Relaxed structures from a DFT study of these cases:
- Cu in place of one Mo atom in the top plane of the Mo(111) surface
- Cu in place of one Mo atom 0.7 Å below the Mo(111) surface
- Cu in place of one Mo atom 2.5 Å below the Mo(111) surface
- Cu in place of one Mo atom 5.2 Å below the Mo(111) surface

They can include metastable forms, forms that only their symmetry keeps from distorting, and reference structures, such as a clean host or a free molecule. Many lattices were held, and may come from another functional. Learned potentials proposed many of the starting structures, and made any amorphous part.

A slab (1 Cu and 35 Mo atoms), relaxed in rev-vdW-DF2 with the first 9 atoms held:
36
Lattice="7.7127 0 0 -3.8564 6.6794 0 0 0 23.5" pbc="T T F"
Mo 2.571 0 5.5
Mo -1.286 2.227 5.5
Mo 2.571 4.453 5.5
Mo 5.142 0 6.409
Mo 1.286 2.227 6.409
Mo -2.571 4.453 6.409
Mo 0 0 7.318
Mo 3.856 2.227 7.318
Mo 0 4.453 7.318
Mo 2.571 0.001 8.083
Mo 6.426 2.226 8.083
Mo 2.572 4.452 8.083
Mo 5.14 0.002 9.055
Mo 1.288 2.227 9.055
Mo 5.14 4.45 9.055
Mo 0 0 9.959
Mo 3.856 2.226 9.972
Mo 0 4.453 9.959
Mo -1.278 2.226 10.891
Mo 2.567 4.459 10.891
Mo -1.289 6.673 10.891
Mo 1.27 2.227 11.817
Mo -2.563 4.466 11.817
Mo 1.293 6.666 11.817
Mo 0 0 12.713
Mo 3.856 2.227 12.703
Mo 0 4.453 12.714
Mo 2.602 0.054 13.663
Mo 6.365 2.227 13.663
Mo 2.602 4.4 13.664
Mo 1.236 2.226 14.426
Mo -2.546 4.496 14.427
Mo 1.31 6.637 14.427
Mo 0 0 15.155
Cu 3.857 2.227 15.18
Mo 0 4.453 15.156

A slab (1 Cu and 35 Mo atoms), relaxed in rev-vdW-DF2 with the first 9 atoms held:
36
Lattice="7.7127 0 0 -3.8564 6.6794 0 0 0 23.5" pbc="T T F"
Mo 2.571 0 5.5
Mo -1.286 2.227 5.5
Mo 2.571 4.453 5.5
Mo 5.142 0 6.409
Mo 1.286 2.227 6.409
Mo -2.571 4.453 6.409
Mo 0 0 7.318
Mo 3.856 2.227 7.318
Mo 0 4.453 7.318
Mo 2.575 0 8.075
Mo 6.425 2.223 8.075
Mo 2.569 4.456 8.075
Mo 5.142 0 9.062
Mo 1.286 2.227 9.057
Mo -2.571 4.453 9.057
Mo 0.022 0 9.954
Mo 3.846 2.245 9.954
Mo -0.01 4.435 9.954
Mo 2.569 0 10.895
Mo -1.284 2.228 10.895
Mo 2.572 4.451 10.895
Mo 5.142 0 11.704
Mo 1.286 2.227 11.823
Mo -2.571 4.453 11.823
Mo 7.667 0 12.696
Mo 3.88 2.186 12.697
Mo 0.023 4.493 12.697
Mo 2.525 0 13.744
Mo -1.262 2.266 13.744
Mo 2.594 4.414 13.744
Cu 5.14 0 14.299
Mo 1.286 2.226 14.47
Mo -2.571 4.453 14.47
Mo 7.703 0 15.121
Mo 3.86 2.221 15.122
Mo 0.004 4.459 15.121

A slab (1 Cu and 35 Mo atoms), relaxed in rev-vdW-DF2 with the first 9 atoms held:
36
Lattice="7.7127 0 0 -3.8564 6.6794 0 0 0 23.5" pbc="T T F"
Mo 2.571 0 5.5
Mo -1.286 2.227 5.5
Mo 2.571 4.453 5.5
Mo 5.142 0 6.409
Mo 1.286 2.227 6.409
Mo -2.571 4.453 6.409
Mo 0 0 7.318
Mo 3.856 2.227 7.318
Mo 0 4.453 7.318
Mo -1.284 2.229 8.074
Mo 2.568 4.453 8.074
Mo -1.284 6.677 8.074
Mo 5.147 0.009 9.06
Mo 1.29 2.218 9.06
Mo 5.132 4.453 9.06
Mo 0 0 9.952
Mo 3.856 2.227 9.952
Mo 0 4.453 9.954
Mo -1.271 2.252 10.91
Mo 2.542 4.453 10.91
Mo -1.271 6.654 10.91
Mo 5.147 0.01 11.788
Mo 1.291 2.217 11.788
Mo 5.131 4.453 11.788
Cu 0 4.453 12.621
Mo 0 0 12.688
Mo 3.856 2.227 12.689
Mo -1.278 2.239 13.711
Mo 2.555 4.453 13.711
Mo -1.277 6.666 13.711
Mo 1.261 2.268 14.389
Mo -2.523 4.453 14.388
Mo 1.262 6.639 14.389
Mo 0 0 15.114
Mo 3.856 2.227 15.114
Mo 0.002 4.455 15.216

A slab (1 Cu and 35 Mo atoms), relaxed in rev-vdW-DF2 with the first 9 atoms held:
36
Lattice="7.7127 0 0 -3.8564 6.6794 0 0 0 23.5" pbc="T T F"
Mo 2.571 0 5.5
Mo -1.286 2.227 5.5
Mo 2.571 4.453 5.5
Mo 5.142 0 6.409
Mo 1.286 2.227 6.409
Mo -2.571 4.453 6.409
Mo 0 0 7.318
Mo 3.856 2.227 7.318
Mo 0 4.453 7.318
Mo 2.581 0.017 8.094
Mo 6.407 2.226 8.094
Mo 2.581 4.436 8.094
Mo 1.282 2.227 9.033
Mo -2.569 4.456 9.033
Mo 1.287 6.676 9.033
Mo 0 0 9.95
Mo 0 4.453 9.95
Cu 3.856 2.227 9.97
Mo -1.267 2.227 10.864
Mo 2.561 4.469 10.864
Mo -1.295 6.663 10.864
Mo 5.129 0.023 11.762
Mo 1.312 2.227 11.762
Mo 5.129 4.43 11.762
Mo 0 0 12.686
Mo 3.856 2.227 12.686
Mo 0 4.453 12.686
Mo -1.28 2.227 13.642
Mo 2.568 4.458 13.642
Mo -1.288 6.675 13.642
Mo 1.28 2.227 14.399
Mo -2.568 4.458 14.399
Mo 1.288 6.675 14.399
Mo 0 0 15.137
Mo 3.856 2.227 15.121
Mo 0 4.453 15.138
